Relaxed structures from a DFT study of the aqueous equilibrium [HfCl3(OH)(H2O)2] ⇌ [HfCl3(OH)2(H2O)]⁻ + H⁺

They can include metastable forms and fragments. Learned potentials proposed many of the starting structures.

A dissolved species (3 Cl, 5 H, 1 Hf and 3 O atoms, singlet), relaxed in B3LYP-D4 in a continuum of water:
12
pbc="F F F"
Hf 0.136 -0.012 0.651
Cl 0.709 -1.786 2.231
Cl -2.305 -0.4 0.684
Cl 2.407 0.262 -0.291
O 0.192 1.433 1.907
O 0.035 -1.634 -0.975
O -0.426 1.359 -1.073
H 0.223 2.166 2.529
H -0.701 -2.262 -1.064
H 0.21 1.611 -1.764
H 0.822 -2.07 -1.341
H -1.302 1.332 -1.494

A dissolved species (3 Cl, 7 H, 1 Hf and 4 O atoms, singlet), relaxed in B3LYP-D4 in a continuum of water:
15
pbc="F F F"
Hf 0.126 -0.541 -0.157
Cl -2.278 -0.535 -0.779
Cl 0.244 -2.995 0.469
Cl 2.315 0.06 0.848
O 0.452 1.175 -1.649
O -0.626 -0.747 2.021
O 0.806 -1.293 -1.887
O -0.506 1.526 0.798
H 0.691 2.081 -1.396
H 0.988 0.931 -2.422
H -0.967 -1.588 2.364
H -1.162 -0.028 2.394
H 0.904 -2.25 -1.988
H 0.194 2.153 1.049
H -1.182 2.051 0.337

A dissolved species (3 Cl, 5 H, 1 Hf and 3 O atoms, singlet), relaxed in B3LYP-D4 in a continuum of water:
12
pbc="F F F"
Hf 0.507 0.585 0.024
Cl -1.163 1.912 1.333
Cl 2.386 1.078 1.513
Cl 1.044 2.377 -1.553
O 1.28 -0.904 -0.948
O -0.206 -1.009 1.456
O -1.358 0.116 -1.158
H 1.251 -1.808 -1.283
H -0.582 -0.838 2.335
H 0.263 -1.859 1.499
H -2.138 0.694 -1.206
H -1.283 -0.343 -2.011

A dissolved species with 12 outer waters (3 Cl, 29 H, 1 Hf and 15 O atoms, singlet), relaxed in B3LYP-D4 in a continuum of water:
48
pbc="F F F"
Hf 0.782 0.65 1.644
Cl 1.657 -0.684 3.558
Cl -1.561 0.353 2.502
Cl 3.041 0.544 0.489
O 1.056 2.418 2.385
O 0.386 -1.141 0.438
O -0.002 1.614 -0.139
H 1.034 3.357 2.074
H -0.227 -1.888 0.706
H -0.357 1.113 -0.924
H 0.668 -1.27 -0.51
H -0.425 2.523 -0.16
O -1.175 -3.124 1.199
H -1.953 -3.093 0.579
H -1.543 -2.891 2.066
O 0.974 4.851 1.185
H 0.126 4.667 0.732
H 1.662 4.553 0.545
O 1.485 -3.738 2.22
H 0.612 -3.726 1.784
H 1.486 -2.924 2.757
O 2.952 3.761 -0.452
H 2.972 2.815 -0.212
H 2.739 3.766 -1.398
O 1.107 -1.406 -2.116
H 1.473 -2.33 -2.181
H 1.866 -0.821 -2.263
O -1.046 0.254 -2.191
H -0.368 -0.441 -2.355
H -1.165 0.731 -3.027
O -3.313 -2.796 -0.431
H -3.315 -1.809 -0.462
H -3.169 -3.077 -1.348
O -3.718 2.714 -0.041
H -4.374 2.992 -0.699
H -3.576 1.753 -0.208
O 3.362 -2.929 0.348
H 2.7 -3.225 1.02
H 3.277 -1.959 0.334
O 2.288 -3.816 -2.004
H 2.709 -3.572 -1.138
H 1.688 -4.548 -1.797
O -1.296 3.908 -0.269
H -2.218 3.542 -0.19
H -1.243 4.281 -1.162
O -3.084 -0.016 -0.346
H -2.387 0.056 -1.039
H -2.592 0.012 0.498

A dissolved species with 12 outer waters (3 Cl, 29 H, 1 Hf and 15 O atoms, singlet), relaxed in B3LYP-D4 in a continuum of water:
48
pbc="F F F"
Hf 0.721 1.044 2.281
Cl 1.589 1.698 4.502
Cl -1.621 0.976 3.105
Cl 3.042 0.742 1.399
O 0.516 2.847 1.512
O 0.791 -1.122 2.809
O -0.076 0.218 0.403
H -0.289 3.313 1.173
H -0.027 -1.579 3.16
H 0.46 -0.309 -0.27
H 1.198 -1.81 2.193
H -0.74 0.77 -0.126
O 1.697 -3.052 1.257
H 0.988 -3.248 0.606
H 2.446 -2.742 0.703
O -1.745 3.897 0.426
H -1.892 3.09 -0.129
H -1.584 4.614 -0.205
O -1.215 1.586 -3.542
H -1.518 0.802 -4.024
H -0.243 1.453 -3.417
O 3.602 -1.883 -0.415
H 3.869 -1.091 0.084
H 4.411 -2.234 -0.819
O 1.713 3.214 -1.005
H 1.258 4.016 -1.304
H 1.339 3.037 -0.109
O -1.916 1.528 -0.91
H -1.723 1.538 -1.883
H -2.7 0.936 -0.785
O 1.423 1.281 -2.885
H 1.557 1.983 -2.193
H 2.12 1.419 -3.544
O 1.194 -1.058 -1.51
H 1.327 -0.282 -2.109
H 2.093 -1.349 -1.238
O -1.397 -2.528 3.412
H -1.751 -2.374 2.501
H -2.019 -2.077 4.003
O -2.004 -1.877 0.812
H -1.553 -2.518 0.217
H -1.377 -1.123 0.816
O -3.915 -0.266 -0.368
H -4.315 -0.68 -1.148
H -3.319 -0.955 0.015
O -0.252 -3.285 -0.778
H 0.173 -2.544 -1.267
H -0.335 -4.016 -1.408

A dissolved species with 12 outer waters (3 Cl, 31 H, 1 Hf and 16 O atoms, singlet), relaxed in B3LYP-D4 in a continuum of water:
51
pbc="F F F"
Hf 0.186 -1.896 0.613
Cl -1.963 -2.251 -0.646
Cl 0.549 -4.437 0.963
Cl 2.121 -1.337 2.097
O 0.728 -0.029 -0.533
O -0.944 -2.52 2.443
O 1.284 -2.458 -1.048
O -0.895 -0.134 1.534
H 0.603 0.831 -0.048
H 1.637 0.055 -0.957
H -0.911 -3.441 2.744
H -1.318 -1.943 3.183
H 1.303 -3.42 -1.162
H -0.461 0.754 1.511
H -1.855 0.029 1.307
O -2.781 2.26 -1.082
H -2.287 1.635 -1.674
H -3.513 2.605 -1.617
O -1.314 0.402 -2.464
H -0.537 0.381 -1.864
H -1.807 -0.393 -2.19
O -1.923 -1.151 4.446
H -2.574 -0.454 4.169
H -1.213 -0.67 4.898
O 2.638 0.416 -4.153
H 3.351 0.039 -4.69
H 1.99 -0.325 -4.02
O 0.466 2.124 1.043
H 1.444 2.228 1.101
H 0.077 2.913 0.587
O 4.002 -2.106 -1.045
H 4.326 -2.242 -0.141
H 3.029 -2.285 -0.995
O 0.788 -1.509 -3.582
H 0.975 -1.832 -2.664
H -0.002 -0.95 -3.48
O -3.404 0.492 0.903
H -3.27 1.169 0.191
H -3.835 -0.261 0.468
O -0.913 4.093 -0.215
H -0.482 4.49 -0.988
H -1.612 3.502 -0.586
O 3.203 1.733 1.036
H 3.263 1.428 0.104
H 3.072 0.904 1.53
O -3.775 0.682 3.635
H -3.698 0.714 2.654
H -3.575 1.582 3.934
O 3.15 0.453 -1.471
H 3.064 0.535 -2.453
H 3.616 -0.407 -1.325

A dissolved species with 12 outer waters (3 Cl, 31 H, 1 Hf and 16 O atoms, singlet), relaxed in B3LYP-D4 in a continuum of water:
51
pbc="F F F"
Hf 1.488 -1.178 0.172
Cl -0.789 -1.729 -0.77
Cl 2.019 -3.686 0.761
Cl 3.656 -0.541 1.268
O 1.7 0.522 -1.278
O 0.541 -1.615 2.148
O 2.357 -1.928 -1.524
O 0.738 0.729 1.109
H 1.833 1.446 -0.95
H 2.128 0.465 -2.181
H 0.137 -2.488 2.408
H 0.046 -0.93 2.677
H 2.618 -2.856 -1.434
H 1.151 1.573 0.802
H -0.219 0.96 1.272
O -2.96 0.637 -0.591
H -2.533 -0.237 -0.652
H -3.909 0.508 -0.832
O -0.879 -5.021 0.427
H 0.051 -4.73 0.336
H -1.37 -4.401 -0.137
O -0.766 -3.829 2.934
H -0.959 -4.314 2.097
H -1.63 -3.537 3.264
O -1.001 2.114 -1.898
H -0.235 1.52 -1.812
H -1.754 1.6 -1.526
O -0.652 3.873 0.169
H -0.82 3.337 -0.649
H -1.032 4.748 -0.002
O -0.893 0.07 3.694
H -1.62 -0.427 4.098
H -1.321 0.698 3.071
O 1.915 2.902 -0.04
H 1.148 3.497 0.115
H 2.59 3.048 0.665
O 3.866 2.721 1.87
H 3.832 1.746 1.825
H 3.592 2.934 2.775
O 2.713 0.512 -3.744
H 2.211 -0.279 -4.065
H 2.343 1.267 -4.226
O -1.71 1.686 1.591
H -1.45 2.578 1.272
H -2.286 1.322 0.875
O 1.397 -1.853 -4.034
H 1.677 -1.927 -3.081
H 0.435 -1.746 -4.005
O -5.608 0.382 -1.247
H -6.037 -0.378 -0.823
H -5.746 0.239 -2.197

A dissolved species (3 Cl, 4 H, 1 Hf and 3 O atoms, charge -1, singlet), relaxed in B3LYP-D4 in a continuum of water:
11
pbc="F F F"
Hf -0.374 0.177 -0.297
Cl -0.886 2.446 0.662
Cl 0.3 -2.181 -0.932
Cl -2.529 -0.753 0.686
O -1.172 0.569 -2.072
O 1.53 0.728 -0.576
O 0.362 -0.386 1.847
H -0.723 0.826 -2.889
H 2.278 0.156 -0.794
H -0.099 -1.052 2.384
H 1.312 -0.531 1.982

A dissolved species (3 Cl, 2 H, 1 Hf and 2 O atoms, charge -1, singlet), relaxed in B3LYP-D4 in a continuum of water:
8
pbc="F F F"
Hf 0.077 0.32 0.191
Cl -0.671 2.565 -0.62
Cl 1.135 1.397 2.152
Cl 0.894 -1.903 1.034
O -1.789 -0.318 0.307
O 1.058 0.009 -1.501
H -2.105 -1.231 0.255
H 1.401 -0.838 -1.818

A dissolved species (3 Cl, 6 H, 1 Hf and 4 O atoms, charge -1, singlet), relaxed in B3LYP-D4 in a continuum of water:
14
pbc="F F F"
Hf 0.618 0.195 0.072
Cl 1.343 1.592 -2.013
Cl -0.492 2.225 1.121
Cl 0.952 -0.894 2.488
O -1.383 -0.876 0.805
O -1.21 0.376 -1.498
O 0.938 -1.557 -0.842
O 2.541 0.638 0.517
H -2.2 -0.354 0.872
H -1.205 -1.204 1.707
H -2.076 0.705 -1.206
H -0.912 0.989 -2.194
H 0.238 -2.123 -1.195
H 2.847 0.289 1.366

A dissolved species (3 Cl, 4 H, 1 Hf and 3 O atoms, charge -1, singlet), relaxed in B3LYP-D4 in a continuum of water:
11
pbc="F F F"
Hf -0.14 0.127 -0.446
Cl -0.589 2.331 0.693
Cl 0.352 -2.315 -0.843
Cl -2.522 -0.574 0.203
O -0.682 0.624 -2.278
O 1.784 0.599 -0.712
O 0.4 -0.497 1.739
H -1.526 0.605 -2.746
H 2.523 0.534 -0.093
H 0.043 0.003 2.492
H 0.357 -1.435 1.99

A dissolved species (3 Cl, 4 H, 1 Hf and 3 O atoms, charge -1, singlet), relaxed in B3LYP-D4 in a continuum of water:
11
pbc="F F F"
Hf -0.244 -0.318 0.457
Cl -2.491 0.774 -0.078
Cl -1.102 -1.725 2.306
Cl -0.823 -2.133 -1.268
O 0.219 1.238 1.627
O 0.347 0.937 -1.379
O 1.654 -0.938 0.431
H 2.048 -1.622 -0.127
H 1.092 0.619 -1.917
H -0.357 1.943 1.951
H -0.341 1.224 -2.004

A dissolved species (3 Cl, 4 H, 1 Hf and 3 O atoms, charge -1, singlet), relaxed in B3LYP-D4 in a continuum of water:
11
pbc="F F F"
Hf 0.655 -0.187 0.18
Cl 1.226 1.809 -1.302
Cl 3.038 -0.65 0.668
Cl -0.071 -2.129 1.599
O 0.296 1.145 1.646
O -1.563 0.197 -0.237
O 0.476 -1.252 -1.522
H -0.044 2.048 1.652
H -2.065 -0.449 -0.76
H -2.14 0.487 0.49
H 0.192 -1.019 -2.414

A dissolved species (3 Cl, 4 H, 1 Hf and 3 O atoms, charge -1, singlet), relaxed in B3LYP-D4 in a continuum of water:
11
pbc="F F F"
Hf -0.17 -0.106 0.675
Cl -0.717 -0.2 3.089
Cl 0.347 2.39 0.777
Cl -0.646 -2.56 0.413
O 1.817 -0.408 0.801
O -1.984 0.419 -0.026
O 0.324 -0.064 -1.559
H 2.586 0.088 0.495
H -2.29 1.161 -0.563
H -0.382 -0.205 -2.211
H 1.116 -0.516 -1.892

A dissolved species (3 Cl, 4 H, 1 Hf and 3 O atoms, charge -1, singlet), relaxed in B3LYP-D4 in a continuum of water:
11
pbc="F F F"
Hf 0.269 -0.119 0.419
Cl 2.198 -1.444 -0.506
Cl -1.865 1.111 1.019
Cl -0.777 -2.25 1.33
O 1.186 0.336 2.119
O 0.785 1.437 -0.73
O -0.912 -0.826 -1.474
H 1.698 1.128 2.33
H -1.679 -1.416 -1.39
H 0.248 2.201 -0.979
H -1.15 -0.158 -2.138

A dissolved species with 12 outer waters (3 Cl, 28 H, 1 Hf and 15 O atoms, charge -1, singlet), relaxed in B3LYP-D4 in a continuum of water:
47
pbc="F F F"
Hf -0.773 0.99 -0.006
Cl 0.51 3.13 0.227
Cl -2.262 -1.116 0.078
Cl -2.641 2.138 1.303
O -1.462 1.371 -1.829
O 0.83 -0.033 -0.751
O 0.035 0.241 1.922
H -1.686 0.701 -2.52
H 1.487 -0.447 -0.173
H -0.335 0.393 2.834
H 0.474 -0.668 1.929
O -0.001 -3.43 -0.33
H -0.815 -2.918 -0.163
H 0.279 -3.098 -1.211
O -0.534 -3.356 3.749
H -0.272 -3.287 4.679
H -1.294 -2.728 3.648
O 0.353 -1.914 -2.681
H 1.085 -1.795 -3.328
H 0.519 -1.214 -2.001
O -2.542 -1.515 3.339
H -2.487 -1.357 2.376
H -2.105 -0.733 3.74
O -1.704 3.196 4.186
H -1.963 3.075 3.25
H -0.938 3.792 4.154
O 1.13 -2.157 1.912
H 0.849 -2.6 1.079
H 0.617 -2.624 2.616
O 2.192 1.115 -2.865
H 1.725 0.694 -2.101
H 1.516 1.738 -3.226
O 2.373 -1.122 -4.431
H 2.391 -0.271 -3.923
H 3.249 -1.514 -4.297
O -0.997 0.576 4.371
H -1.222 1.538 4.446
H -0.391 0.376 5.1
O 3.554 2.83 -1.129
H 2.773 3.021 -0.579
H 3.188 2.226 -1.815
O 0.101 2.761 -3.62
H 0.239 3.677 -3.335
H -0.494 2.366 -2.935
O -1.85 -0.609 -3.693
H -1.638 -0.3 -4.586
H -1.062 -1.14 -3.411

A dissolved species with 12 outer waters (3 Cl, 28 H, 1 Hf and 15 O atoms, charge -1, singlet), relaxed in B3LYP-D4 in a continuum of water:
47
pbc="F F F"
Hf -0.634 0.876 0.288
Cl -1.221 2.589 1.995
Cl -0.166 -1.2 -1.139
Cl -3.065 -0.091 0.534
O -1.177 1.899 -1.307
O 1.3 1.457 0.22
O -0.138 -0.456 2.024
H -1.868 1.8 -2.007
H 1.893 1.18 0.956
H -0.45 -0.22 2.95
H -0.098 -1.464 2.012
O 0.857 2.404 -3.134
H 1.564 1.763 -2.92
H 0.171 2.24 -2.441
O 2.692 0.443 -1.89
H 2.21 0.845 -1.121
H 2.111 -0.288 -2.155
O -0.074 -3.08 2.108
H -0.928 -3.277 1.655
H 0.63 -3.329 1.472
O 1.918 3.952 -0.821
H 1.653 3.748 -1.736
H 1.719 3.107 -0.355
O -2.567 -3.276 0.938
H -2.716 -2.328 0.743
H -2.572 -3.708 0.07
O 1.931 -3.246 0.13
H 1.322 -2.701 -0.412
H 2.088 -4.048 -0.393
O -2.908 1.613 -3.398
H -3.33 0.741 -3.387
H -2.214 1.554 -4.102
O -1.03 0.029 4.464
H -0.778 0.918 4.756
H -2.001 0.088 4.275
O 3.914 -1.243 0.178
H 3.632 -0.682 -0.573
H 3.309 -2.016 0.141
O 2.751 0.19 2.256
H 3.2 -0.365 1.573
H 1.868 -0.211 2.361
O -0.803 1.624 -5.175
H -0.114 1.867 -4.505
H -0.555 0.74 -5.484
O -3.65 0.14 3.698
H -3.532 0.084 2.727
H -4.143 -0.662 3.933
